Relaxed point defects in CaTiO3 (Pnma)

Each is one defect in a periodic cell, named by the atoms that it adds and removes. Nearby atoms may have rearranged, and its site needn't be the most stable one. Unless it was free, the lattice is the bulk crystal's, which may come from another functional.

N in place of one O atom (Ca16NO47Ti16, charge +1), loosely relaxed in r2SCAN:
80
Lattice="0 0 10.7234 -5.4512 -7.6238 5.3617 5.4512 -7.6238 5.3617" pbc="T T T"
Ca -0.251 -1.936 2.732
O 1.161 -3.48 3.812
O -1.561 -3.532 4.229
O -0.06 -5.755 4.911
Ti 0.025 -3.808 5.338
Ti -5.436 -7.626 5.382
Ca -2.477 -5.733 5.362
Ca 2.955 -5.736 5.439
O 0.082 -1.942 5.78
O 1.556 -7.342 6.488
O 1.588 -4.132 6.484
O -3.891 -7.167 6.586
O 4.27 -7.359 6.879
O -1.187 -7.274 6.917
O -1.137 -4.262 6.904
O -2.611 -9.524 7.578
O 2.797 -9.545 7.635
Ti -2.742 -7.786 7.993
Ti 2.722 -7.658 8.034
Ca 0.297 -5.76 7.989
Ti 2.733 -3.822 8.028
Ca -0.18 -9.549 8.054
Ca -0.145 -1.845 8.093
O 2.689 -5.734 8.41
O -3.432 -5.082 8.958
O 1.157 -11.12 9.159
O -4.296 -7.927 9.17
O 1.143 -7.912 9.158
O 1.222 -3.497 9.175
O -1.434 -3.365 9.505
O -1.566 -11.086 9.575
O 3.88 -7.962 9.567
O -1.628 -7.797 9.568
O -0.109 -13.325 10.308
O -0.095 -5.685 10.303
Ca 2.468 -9.524 10.601
Ti -0.006 -11.446 10.694
Ca -2.934 -9.514 10.692
Ti 0.011 -7.611 10.728
Ti 5.443 -7.621 10.724
Ca 2.918 -5.713 10.739
Ti -0.018 -3.789 10.679
Ca -2.47 -5.763 10.914
O 0.072 -9.495 11.1
O 0.182 -1.868 11.166
O 1.644 -11.685 11.77
O -3.897 -7.367 11.881
O 1.559 -7.274 11.855
O 1.59 -4.122 11.873
O -1.166 -4.079 12.228
O -1.122 -11.71 12.255
O -1.145 -7.321 12.272
O 4.289 -7.331 12.298
O 2.823 -9.474 12.917
O -2.611 -9.536 13
Ti 2.801 -11.289 13.248
Ca 0.206 -5.688 13.32
Ca 0.055 -13.38 13.389
Ca -0.199 -9.59 13.431
Ti -2.694 -7.648 13.423
Ti 2.74 -7.593 13.408
Ti 2.726 -3.884 13.403
O -2.77 -5.735 13.787
O 2.602 -5.718 13.864
O 1.172 -7.992 14.529
N 1.292 -11.422 14.562
O -4.251 -7.907 14.582
O -1.534 -11.155 14.928
O 3.907 -7.931 14.946
O -1.553 -7.969 14.951
O -0.185 -13.396 15.731
Ca -2.927 -9.596 15.977
Ca 2.543 -9.554 16.033
Ti -0.003 -11.466 16.113
Ti 0.019 -7.612 16.051
O 0.134 -9.59 16.436
O 1.545 -11.815 17.287
O -1.16 -11.768 17.673
Ca 0.249 -13.371 18.716
Ti 2.708 -11.453 18.766

N in place of one O atom (Ca16NO47Ti16, charge +3), loosely relaxed in r2SCAN:
80
Lattice="0 0 10.7234 -5.4512 -7.6238 5.3617 5.4512 -7.6238 5.3617" pbc="T T T"
Ti 2.636 -3.781 2.697
Ca -0.262 -1.917 2.732
O 1.131 -3.519 3.772
O -1.598 -3.585 4.28
O -0.042 -5.753 4.947
Ti -5.432 -7.648 5.4
Ti -0.007 -7.615 5.374
Ca -2.488 -5.75 5.358
Ca 2.941 -5.746 5.437
Ti 0.028 -3.815 5.355
O 0.081 -1.951 5.758
O 1.58 -7.366 6.508
O -3.875 -7.288 6.522
O 1.622 -4.11 6.47
O 4.276 -7.392 6.907
O -1.147 -7.337 6.929
O -1.009 -4.276 6.94
O -2.618 -9.558 7.606
O 2.79 -9.54 7.744
Ca 0.355 -5.826 8.013
Ca -0.2 -9.486 8.089
Ti -2.746 -7.682 8.064
Ti 2.739 -7.63 8.058
Ti -2.347 -4.072 8.148
Ca -0.13 -1.859 8.084
O 2.694 -5.721 8.429
O -2.951 -5.73 8.585
O 1.128 -11.16 9.195
O -4.31 -7.985 9.178
O 1.15 -7.879 9.191
O 1.165 -3.537 9.196
O -1.623 -11.13 9.606
O -1.593 -7.926 9.579
O 3.885 -7.899 9.597
O -1.608 -3.456 9.692
O -0.141 -5.701 10.316
O -0.061 -13.306 10.434
Ca 2.474 -9.508 10.563
Ti -0.12 -11.383 10.672
Ca -2.958 -9.497 10.732
Ti -0.011 -7.619 10.738
Ti 5.443 -7.619 10.724
Ca 2.924 -5.793 10.75
Ti 0.044 -3.838 10.764
Ca -2.507 -5.774 10.886
O 0.033 -9.505 11.087
O 0.14 -1.906 11.144
O -3.922 -7.361 11.88
O 1.53 -7.32 11.881
O 1.603 -4.164 11.853
O 1.615 -11.48 12.003
O -1.139 -11.687 12.296
O 4.264 -7.4 12.272
O -1.197 -7.336 12.286
O -1.135 -4.089 12.316
O 2.724 -9.681 12.893
N 1.582 -10.564 13.126
O -2.729 -9.519 13.064
Ca 0.125 -13.411 13.333
Ti -2.717 -11.445 13.398
Ca -0.408 -9.378 13.446
Ti -2.769 -7.61 13.417
Ti 2.698 -7.558 13.445
Ca 0.182 -5.741 13.366
Ti -2.735 -3.832 13.411
O -2.867 -5.713 13.773
O 2.63 -5.736 13.832
O 1.174 -7.982 14.539
O -4.312 -7.881 14.566
O -1.468 -11.136 14.932
O 3.9 -7.935 14.926
O -1.599 -7.877 14.975
O -0.052 -13.328 15.667
Ca -2.932 -9.535 16.003
Ca 2.549 -9.441 16.16
Ti -0.117 -11.472 16.281
O 0.134 -9.579 16.42
O 1.607 -11.686 17.13
O -1.131 -11.79 17.716
Ca 0.178 -13.422 18.827

N in place of one O atom (Ca16NO47Ti16, atomic moments summing to 0.7 μB), loosely relaxed in r2SCAN:
80
Lattice="0 0 10.7234 -5.4512 -7.6238 5.3617 5.4512 -7.6238 5.3617" pbc="T T T"
Ti 0 -0.001 0
Ti 2.714 -3.814 2.692
Ca -0.233 -1.907 2.73
O 1.143 -3.489 3.796
O -1.576 -3.507 4.23
O -0.084 -5.725 4.928
Ca -2.476 -5.732 5.4
Ca 2.959 -5.71 5.413
Ti 0.01 -3.816 5.352
O 0.1 -1.901 5.769
O -3.874 -7.308 6.484
O 1.577 -7.316 6.482
O 1.595 -4.114 6.478
O -1.151 -7.305 6.916
O 4.299 -7.316 6.913
O -1.099 -4.139 6.887
O -2.629 -9.522 7.633
O 2.822 -9.528 7.635
Ti -2.73 -7.631 8.039
Ti 2.725 -7.623 8.036
Ca 0.238 -5.723 7.999
Ti -2.696 -3.812 8.001
Ca -0.241 -9.524 8.1
Ca -0.227 -1.905 8.083
O 2.633 -5.714 8.448
O -2.839 -5.701 8.466
O 1.137 -11.123 9.153
O -4.311 -7.918 9.165
O 1.143 -7.926 9.162
O 1.162 -3.499 9.167
O -1.588 -11.129 9.606
O -1.584 -7.924 9.597
O 3.868 -7.932 9.595
O -1.525 -3.492 9.567
O -0.112 -13.344 10.306
O -0.095 -5.719 10.315
Ti 0.008 -11.442 10.718
Ca -2.961 -9.533 10.673
Ca 2.488 -9.531 10.667
Ti 0.002 -7.62 10.718
Ti 5.44 -7.626 10.725
Ti 0.004 -3.805 10.711
Ca -2.491 -5.718 10.774
Ca 2.942 -5.721 10.769
O 0.098 -9.528 11.124
O 0.104 -1.902 11.142
O 1.607 -11.743 11.791
O -3.878 -7.312 11.846
O 1.569 -7.315 11.854
O 1.574 -4.123 11.852
O -1.127 -11.729 12.293
O -1.146 -7.323 12.282
O 4.294 -7.326 12.287
O -1.163 -4.115 12.261
O -2.634 -9.524 12.988
O 2.798 -9.542 12.99
Ca 0.221 -5.7 13.342
Ca 0.223 -13.346 13.357
Ti -2.725 -11.433 13.399
Ca -0.273 -9.514 13.418
Ti -2.733 -7.616 13.401
Ti 2.719 -7.613 13.416
O -2.821 -5.721 13.819
O 2.6 -5.73 13.833
N 1.178 -11.183 14.547
O 1.138 -7.969 14.527
O -4.308 -7.932 14.526
O -1.59 -11.112 14.97
O -1.579 -7.936 14.957
O 3.869 -7.939 14.961
O -0.112 -13.339 15.683
Ca 2.516 -9.552 16.046
Ca -2.964 -9.522 16.042
Ti -0.041 -11.429 16.12
Ti 0.003 -7.62 16.078
O 0.095 -9.532 16.504
O 1.565 -11.765 17.227
O -1.176 -11.761 17.683
Ca 0.233 -13.345 18.716
Ti 2.721 -11.435 18.763

N in place of one O atom (Ca16NO47Ti16, charge +2, atomic moments summing to 0.7 μB), loosely relaxed in r2SCAN:
80
Lattice="0 0 10.7234 -5.4512 -7.6238 5.3617 5.4512 -7.6238 5.3617" pbc="T T T"
Ca -0.204 -1.836 2.677
O 1.124 -3.485 3.752
O -1.614 -3.568 4.348
O -0.113 -5.705 4.989
Ti 0.112 -3.793 5.198
Ca -2.573 -5.73 5.316
Ti -0.016 -7.628 5.381
Ca 2.961 -5.691 5.427
O 0.085 -1.931 5.768
O -3.855 -7.302 6.501
O 1.627 -7.344 6.47
O 1.452 -4.136 6.534
O -1.07 -7.451 6.915
O 4.326 -7.334 6.924
O -1.654 -4.963 7.407
O -2.615 -9.574 7.573
O 2.842 -9.524 7.72
Ti -2.723 -7.756 8.009
Ti 2.776 -7.611 8.041
Ca 0.368 -5.856 8.007
Ca -0.187 -9.511 8.075
Ca -0.134 -1.805 8.105
N -2.54 -5.624 8.196
O 2.673 -5.714 8.441
O -4.236 -7.862 9.149
O 1.128 -11.142 9.168
O 1.161 -7.887 9.165
O 1.115 -3.507 9.173
O -1.61 -11.122 9.572
O -1.572 -7.91 9.57
O 3.911 -7.9 9.594
O -1.642 -3.424 9.598
O -0.159 -5.694 10.303
O -0.095 -13.317 10.359
Ca 2.481 -9.488 10.596
Ti 0.009 -15.231 10.711
Ti 0.019 -11.404 10.708
Ca -2.892 -9.484 10.722
Ti 0.007 -7.607 10.704
Ti 0.016 -3.805 10.695
Ca -2.515 -5.708 10.786
Ca 2.974 -5.718 10.751
O 0.055 -9.497 11.11
O 0.102 -1.883 11.108
O -3.86 -7.335 11.845
O 1.579 -7.299 11.842
O 1.563 -4.133 11.84
O 1.538 -11.667 11.867
O -1.221 -11.7 12.256
O -1.154 -7.32 12.265
O 4.342 -7.26 12.261
O -1.15 -4.08 12.302
O 2.975 -9.492 12.859
O -2.686 -9.518 13.035
Ca 0.181 -13.303 13.32
Ca 0.218 -5.729 13.326
Ti -2.721 -11.434 13.422
Ca -0.307 -9.477 13.439
Ti -2.71 -7.605 13.383
Ti 2.708 -7.591 13.414
Ti -2.69 -3.811 13.401
Ti 2.588 -11.19 13.497
O -2.815 -5.704 13.76
O 2.611 -5.711 13.826
O 1.069 -11.072 14.503
O 1.189 -7.966 14.495
O -4.279 -7.852 14.551
O -1.553 -7.91 14.94
O 3.899 -7.907 14.936
O -1.605 -11.147 14.973
O -0.033 -13.324 15.644
Ca -2.957 -9.515 15.989
Ti -0.009 -15.227 16.115
Ti 0 -11.429 16.118
Ca 2.526 -9.448 16.143
O 0.119 -9.548 16.473
O 1.588 -11.706 17.204
O -1.141 -11.788 17.637
Ti -2.661 -11.474 18.723
Ca 0.255 -13.332 18.757

N in place of one O atom (Ca40NO119Ti40, charge -1), relaxed in r2SCAN:
200
Lattice="5.4512 7.6238 -10.7234 5.4512 -7.6238 -10.7234 -10.9023 7.6238 -5.3617" pbc="T T T"
O 2.833 5.71 -24.539
Ca -0.228 5.712 -24.078
O 1.147 4.117 -23.006
O 1.149 7.312 -23.007
O 3.873 4.113 -22.564
O -1.58 7.305 -22.569
O 5.358 1.901 -21.855
Ca 2.494 5.712 -21.496
Ca 8.409 1.909 -21.397
Ti 0.004 3.805 -21.449
Ti 5.457 3.809 -21.437
Ti 0.001 7.623 -21.446
Ca -2.483 9.545 -21.389
O 0.106 5.713 -21.032
O 7.038 0.306 -20.325
O 1.587 3.501 -20.33
O 7.034 3.501 -20.322
O 1.59 7.931 -20.33
O 9.76 0.305 -19.884
O -1.144 3.499 -19.892
O 4.311 3.503 -19.888
O -1.14 7.915 -19.877
O -2.625 5.713 -19.174
O 2.836 5.719 -19.18
Ti 8.18 -0.002 -18.763
Ca 0.239 1.909 -18.816
Ca 5.683 1.905 -18.814
Ti -2.723 3.807 -18.762
Ti 2.718 3.815 -18.757
Ti -2.721 7.622 -18.762
Ca 0.236 9.535 -18.828
Ti -2.69 11.421 -18.778
Ca -0.229 5.711 -18.712
O 2.633 1.9 -18.357
O 8.074 1.902 -18.35
O -2.827 1.904 -18.342
O -2.839 9.518 -18.34
O -4.313 4.115 -17.656
O 1.155 4.115 -17.657
O 1.147 7.319 -17.651
O 1.15 -0.319 -17.649
O 6.596 -0.312 -17.645
O 6.586 4.114 -17.647
O -4.309 7.309 -17.644
O -4.31 11.737 -17.63
O 3.874 -0.308 -17.203
O -1.572 4.116 -17.22
O 3.873 4.116 -17.205
O -1.582 7.312 -17.201
O -0.084 1.895 -16.507
O 5.351 1.902 -16.496
O -0.097 9.529 -16.504
Ca 2.498 -1.913 -16.134
Ca 7.95 -1.912 -16.129
Ti 0.007 -0.004 -16.089
Ti 5.458 -0.001 -16.081
Ti -5.438 3.805 -16.078
Ti -0.013 3.805 -16.057
Ti 5.456 3.808 -16.083
Ca -2.954 5.704 -16.138
Ca 2.491 5.709 -16.138
Ti -5.447 7.621 -16.087
Ti 0.002 7.624 -16.086
Ti -5.442 11.434 -16.095
Ca -2.474 1.907 -16.015
Ca 2.96 1.906 -16.041
Ca -2.49 9.531 -16.032
O 5.559 -1.908 -15.67
O -5.35 5.716 -15.679
O 0.114 5.723 -15.685
O 5.556 5.716 -15.672
O -5.354 13.341 -15.671
O 7.037 -4.127 -14.967
O -3.866 0.298 -14.967
O 1.592 0.302 -14.969
O 7.039 0.307 -14.964
O -3.855 3.504 -15.001
O 1.603 3.51 -14.972
O 7.024 3.503 -14.956
O -3.871 7.932 -14.963
O 1.587 7.93 -14.965
O -3.869 11.125 -14.958
O -1.101 3.503 -14.557
O -1.129 0.287 -14.531
O 4.314 0.304 -14.521
O 4.312 3.499 -14.524
O -1.138 7.945 -14.53
O -1.137 11.122 -14.519
O 2.83 -1.908 -13.815
O -2.596 5.734 -13.842
O 2.838 5.716 -13.819
Ca 0.214 1.91 -13.45
Ca -5.216 9.527 -13.452
Ti 2.731 -3.816 -13.398
Ca -0.228 -1.909 -13.357
Ca 5.219 -1.91 -13.353
Ti -2.718 0.004 -13.404
Ti 2.725 0 -13.406
Ca -5.21 1.901 -13.443
Ca 5.689 1.91 -13.446
Ti -2.798 3.842 -13.36
Ti 2.729 3.809 -13.41
Ca -5.696 5.733 -13.367
Ca -0.232 5.696 -13.366
Ca 5.232 5.708 -13.354
Ti -2.72 7.614 -13.408
Ti 2.729 7.618 -13.405
Ca 0.236 9.527 -13.447
Ti -2.721 11.434 -13.403
O -2.783 1.884 -13.027
O 2.621 1.903 -12.997
O -2.826 9.527 -12.993
O 1.148 -3.507 -12.279
O 1.147 -0.309 -12.282
N -4.295 4.096 -12.274
O 1.16 4.118 -12.28
O -4.302 7.313 -12.281
O 1.146 7.308 -12.286
O -1.545 4.132 -11.853
O 3.869 -3.508 -11.844
O -1.577 -0.318 -11.843
O 3.869 -0.307 -11.845
O -7.066 4.116 -11.829
O 3.873 4.114 -11.845
O -7.033 7.317 -11.845
O -1.575 7.317 -11.846
O 3.871 7.311 -11.845
O -7.03 11.74 -11.846
O 5.341 -5.722 -11.133
O -5.572 1.885 -11.12
O -0.105 1.904 -11.133
O 5.346 1.9 -11.131
O -5.549 9.527 -11.135
Ca 2.497 -1.91 -10.771
Ti -5.405 3.822 -10.797
Ca -2.948 5.722 -10.766
Ca 2.501 5.71 -10.771
Ti -0.002 0.001 -10.723
Ca -2.51 1.924 -10.695
Ca 2.957 1.906 -10.679
Ti -0.002 3.815 -10.729
Ti -5.448 7.608 -10.717
Ti 0.006 7.618 -10.725
Ca -7.939 9.525 -10.676
Ca -2.488 9.529 -10.677
O 0.108 -1.906 -10.311
O -5.359 5.731 -10.289
O 0.113 5.718 -10.306
O 1.582 0.309 -9.602
O -3.879 3.491 -9.559
O 1.585 3.5 -9.6
O -3.863 7.933 -9.602
O 4.31 -4.118 -9.159
O -1.139 0.305 -9.164
O 4.306 0.302 -9.163
O -1.14 3.506 -9.164
O 4.307 3.501 -9.162
O -6.598 7.941 -9.161
O -1.139 7.924 -9.165
O -6.621 3.493 -9.12
O 2.82 -1.907 -8.453
O 2.828 5.715 -8.455
O -8.081 5.721 -8.438
O -2.616 5.715 -8.449
Ca 0.229 1.908 -8.09
Ti 2.732 -3.814 -8.028
Ca -0.23 -1.91 -7.994
Ti -2.725 0.002 -8.044
Ti 2.722 -0.001 -8.042
Ti -2.729 3.807 -8.048
Ti 2.729 3.808 -8.047
Ca -5.68 5.698 -7.992
Ca -0.229 5.713 -7.992
Ti -8.17 7.622 -8.036
Ti -2.723 7.621 -8.041
O -2.814 1.901 -7.622
O 2.621 1.902 -7.63
O 1.143 -0.309 -6.92
O -4.296 4.119 -6.904
O 1.148 4.117 -6.919
O -9.761 7.319 -6.92
O -1.579 -0.313 -6.482
O -7.036 4.117 -6.46
O -1.574 4.116 -6.478
O -7.028 7.311 -6.481
O -0.1 1.902 -5.771
Ca 2.499 -1.904 -5.395
Ti 0 -0.003 -5.359
Ti -5.449 3.809 -5.36
Ti 0.002 3.809 -5.362
Ca -8.411 5.715 -5.409
Ti -10.899 7.623 -5.36
Ca -2.492 1.908 -5.311
O -5.339 5.713 -4.948
O 1.584 0.305 -4.238
O -3.868 3.498 -4.231
O -1.14 0.308 -3.801
O -1.139 3.502 -3.799
Ca 0.237 1.904 -2.723
O -2.824 1.901 -2.267

Y in place of one Ti atom (Ca16O48Ti15Y, charge +1), loosely relaxed in r2SCAN:
80
Lattice="0 0 10.7234 -5.4512 -7.6238 5.3617 5.4512 -7.6238 5.3617" pbc="T T T"
Ca -0.294 -1.897 2.859
O 1.15 -3.48 3.817
O -1.579 -3.546 4.248
O 0.006 -5.704 4.992
Ca 2.655 -5.639 5.313
Ti 0.013 -3.778 5.346
Ti 0.004 -7.624 5.402
Ca -2.36 -5.594 5.389
Y -5.279 -7.66 5.507
O 0.092 -1.895 5.723
O 1.63 -7.374 6.496
O 1.536 -4.044 6.525
O -3.65 -6.984 6.597
O -1.152 -4.071 6.91
O -1.052 -7.317 6.966
O 4.332 -7.334 7.198
O -2.641 -9.471 7.616
O 2.777 -9.579 7.712
Ca 0.212 -5.673 8.003
Ca -0.196 -1.963 8.003
Ca -0.215 -9.571 8.086
Ti -2.685 -7.624 8.054
Ti 2.72 -7.58 8.071
Ti -2.701 -3.835 8.076
O 2.541 -5.729 8.49
O -2.706 -5.635 8.577
O 1.082 -11.331 9.216
O 1.122 -8.005 9.204
O -4.305 -7.867 9.157
O 1.185 -3.499 9.171
O -1.593 -11.129 9.598
O -1.572 -7.959 9.625
O -1.522 -3.376 9.592
O 3.836 -7.917 9.704
O -0.12 -5.733 10.295
Ca -2.97 -9.502 10.662
Ca 2.486 -9.544 10.675
Ti -0.029 -7.566 10.667
Ti 5.431 -7.622 10.722
Ti 0.021 -3.795 10.718
Ti -0.057 -11.299 10.768
Ca -2.482 -5.741 10.844
Ca 2.974 -5.709 10.76
O 0.091 -9.568 11.183
O 0.146 -2.064 11.341
O 1.585 -7.334 11.789
O 1.616 -4.127 11.794
O 1.545 -11.769 11.879
O -3.842 -7.379 11.85
O -1.176 -11.982 12.169
O -1.096 -7.351 12.276
O 4.314 -7.299 12.3
O -1.192 -4.187 12.28
O -2.466 -9.608 12.936
O 2.849 -9.467 13.031
Ti 2.646 -7.601 13.271
Ti -2.7 -11.447 13.364
Ti -2.71 -7.666 13.408
Ca 0.149 -5.725 13.37
Ti -2.71 -3.826 13.39
Ti 2.703 -3.835 13.363
Ca 0.29 -13.283 13.479
Ca -0.171 -9.461 13.501
O 2.455 -5.661 13.699
O -2.816 -5.777 13.819
O -4.154 -8.185 14.449
O 1.175 -11.097 14.552
O 1.216 -7.925 14.561
O -1.505 -11.198 14.894
O 3.83 -7.508 14.941
O -1.503 -7.937 14.972
O -0.053 -13.33 15.769
Ca -2.84 -9.657 16.011
Ti 0.023 -11.409 16.07
Ca 2.471 -9.527 16.086
O 0.099 -9.534 16.497
O 1.594 -11.711 17.206
O -1.161 -11.68 17.62
Ca 0.311 -13.301 18.487
O -0.869 -13.827 20.357

Y in place of one Ti atom (Ca40O120Ti39Y, charge -1), loosely relaxed in r2SCAN:
200
Lattice="5.4512 7.6238 -10.7234 5.4512 -7.6238 -10.7234 -10.9023 7.6238 -5.3617" pbc="T T T"
O 2.846 5.71 -24.523
Ca -0.256 5.695 -23.975
O 1.154 4.103 -23.007
O 1.149 7.33 -23.004
O 3.878 4.111 -22.56
O -1.613 7.314 -22.507
O 5.361 1.911 -21.845
Ca 2.5 5.715 -21.5
Ca 8.337 1.949 -21.411
Ti 0.008 3.795 -21.437
Ti 5.443 3.825 -21.447
Ti -0.005 7.625 -21.445
Ca -2.49 9.524 -21.37
O 0.115 5.711 -21.057
O 7.021 0.3 -20.324
O 1.584 3.499 -20.323
O 7.022 3.515 -20.311
O 1.587 7.925 -20.322
O -1.135 3.501 -19.889
O 4.302 3.508 -19.886
O -1.127 7.924 -19.87
O 9.707 0.445 -19.704
O -2.602 5.717 -19.194
O 2.828 5.717 -19.179
Ti 8.174 0.022 -18.75
Ca 0.236 1.898 -18.813
Ca 5.657 1.903 -18.811
Ti -2.73 3.82 -18.758
Ti 2.731 3.812 -18.769
Ti -2.723 7.617 -18.766
Ca 0.235 9.522 -18.814
Ti -2.719 11.447 -18.775
Ca -0.231 5.72 -18.733
O -2.841 1.905 -18.363
O 2.627 1.908 -18.356
O -2.821 9.525 -18.378
O 7.986 1.929 -18.295
O 1.138 7.312 -17.657
O 1.152 -0.307 -17.646
O 6.564 -0.317 -17.625
O 1.145 4.124 -17.65
O 6.581 4.145 -17.638
O -4.283 4.185 -17.645
O -4.3 7.315 -17.646
O -4.289 11.741 -17.644
O 3.86 -0.301 -17.201
O -1.577 4.11 -17.208
O 3.864 4.115 -17.207
O -1.59 7.313 -17.206
O -0.086 1.905 -16.499
O 5.343 1.91 -16.489
O -0.107 9.527 -16.507
Ca 2.489 5.726 -16.161
Ca 2.489 -1.902 -16.138
Ca 7.925 -1.918 -16.132
Ti 0.006 -0.002 -16.075
Ti 5.453 -0.002 -16.087
Ca -2.424 1.964 -16.054
Ti 0.023 3.817 -16.087
Ti 5.454 3.808 -16.099
Ca -2.963 5.721 -16.131
Ti 0.004 7.622 -16.086
Ca -2.49 9.498 -16.062
Ti -5.435 11.425 -16.064
Ca 2.961 1.904 -16.037
O 5.537 -1.906 -15.665
O -5.352 5.741 -15.666
O 0.102 5.712 -15.682
O 5.549 5.721 -15.689
O -5.241 13.183 -15.502
O 7.031 -4.111 -14.967
O 1.603 0.306 -14.978
O 7.03 0.299 -14.96
O -3.876 3.496 -14.961
O 1.575 3.484 -14.967
O 7.029 3.517 -14.966
O -3.866 7.929 -14.959
O 1.563 7.938 -14.999
O -3.687 0.417 -14.921
O -3.84 11.03 -14.949
O -1.065 0.283 -14.485
O 4.31 0.313 -14.516
O -1.139 3.505 -14.531
O 4.31 3.513 -14.52
O -1.148 7.923 -14.533
O -1.139 11.132 -14.532
O 2.772 5.696 -13.871
O 2.801 -1.895 -13.836
O -2.619 5.714 -13.815
Ca -5.2 9.506 -13.454
Ti 2.726 -3.798 -13.396
Ca -0.216 -1.901 -13.36
Ca 5.201 -1.882 -13.355
Ti -2.701 0.013 -13.401
Ti 2.726 0.001 -13.409
Ca 0.241 1.912 -13.44
Ca 5.688 1.905 -13.448
Ca -5.172 1.974 -13.393
Ti -2.72 3.81 -13.405
Ti 2.72 3.814 -13.405
Ca -5.687 5.719 -13.361
Ca -0.24 5.712 -13.369
Ca 5.172 5.65 -13.415
Ti -2.725 7.623 -13.4
Ti 2.702 7.611 -13.407
Ca 0.217 9.524 -13.449
Ti -2.725 11.421 -13.413
O 2.62 1.91 -12.994
O -2.8 9.518 -12.973
O -2.772 1.927 -12.939
O 1.14 -3.509 -12.277
O 1.149 -0.3 -12.276
O -4.309 4.111 -12.289
O 1.14 4.119 -12.278
O -4.309 7.31 -12.293
O 1.066 7.34 -12.324
O 3.84 -3.407 -11.86
O 3.867 -0.305 -11.85
O 3.688 7.205 -11.889
O -1.562 -0.314 -11.81
O -7.029 4.107 -11.843
O -1.574 4.139 -11.842
O 3.876 4.128 -11.847
O -7.029 7.324 -11.849
O -1.602 7.318 -11.831
O -7.031 11.735 -11.842
O 5.242 -5.559 -11.307
O -5.549 1.902 -11.119
O -0.102 1.911 -11.127
O 5.353 1.883 -11.143
O -5.537 9.529 -11.144
Ca -2.959 5.72 -10.772
Ca 2.426 5.661 -10.755
Ti 5.435 -3.801 -10.745
Ca 2.491 -1.874 -10.747
Ti -0.003 0.001 -10.722
Ti 5.451 0 -10.724
Ca 2.964 1.903 -10.677
Ti -5.453 3.816 -10.71
Ti -0.022 3.806 -10.722
Ti -5.452 7.626 -10.722
Ti -0.006 7.626 -10.733
Ca -7.924 9.542 -10.677
Ca -2.489 9.526 -10.671
Ca -2.488 1.898 -10.648
O 0.107 -1.903 -10.302
O -5.342 5.714 -10.32
O 0.087 5.718 -10.31
O 1.59 0.31 -9.603
O -3.864 3.509 -9.602
O 1.578 3.514 -9.601
O -3.859 7.924 -9.608
O 4.29 -4.117 -9.165
O -1.137 0.312 -9.152
O 4.301 0.309 -9.163
O 4.284 3.438 -9.164
O -6.581 3.479 -9.171
O -1.145 3.5 -9.159
O -6.563 7.94 -9.184
O -1.151 7.93 -9.163
O -7.986 5.695 -8.514
O -2.626 5.716 -8.453
O 2.822 -1.902 -8.431
O 2.841 5.719 -8.446
Ca 0.232 1.903 -8.076
Ti 2.731 3.804 -8.051
Ti -8.173 7.601 -8.059
Ti 2.72 -3.824 -8.033
Ca -0.234 -1.899 -7.995
Ti -2.725 0 -8.043
Ti 2.723 0.006 -8.043
Ti -2.73 3.812 -8.04
Ca -5.656 5.72 -7.997
Ca -0.235 5.726 -7.996
Ti -2.725 7.624 -8.043
O -2.828 1.907 -7.63
O 2.603 1.907 -7.615
O -9.707 7.181 -7.106
O 1.127 -0.3 -6.939
O -4.302 4.115 -6.923
O 1.135 4.122 -6.92
O -1.586 -0.301 -6.487
O -7.021 4.109 -6.497
O -1.583 4.124 -6.486
O -7.021 7.324 -6.485
O -0.114 1.913 -5.752
Ca 2.49 -1.9 -5.439
Ti 0.006 -0.001 -5.364
Ti -5.443 3.798 -5.362
Ti -0.007 3.828 -5.372
Ca -8.336 5.674 -5.397
Ca -2.499 1.909 -5.308
O -5.361 5.713 -4.964
O 1.614 0.31 -4.302
O -3.877 3.513 -4.249
O -1.149 0.293 -3.806
O -1.153 3.521 -3.802
Ca 0.257 1.928 -2.834
O -2.845 1.913 -2.286
Y 0 0 0
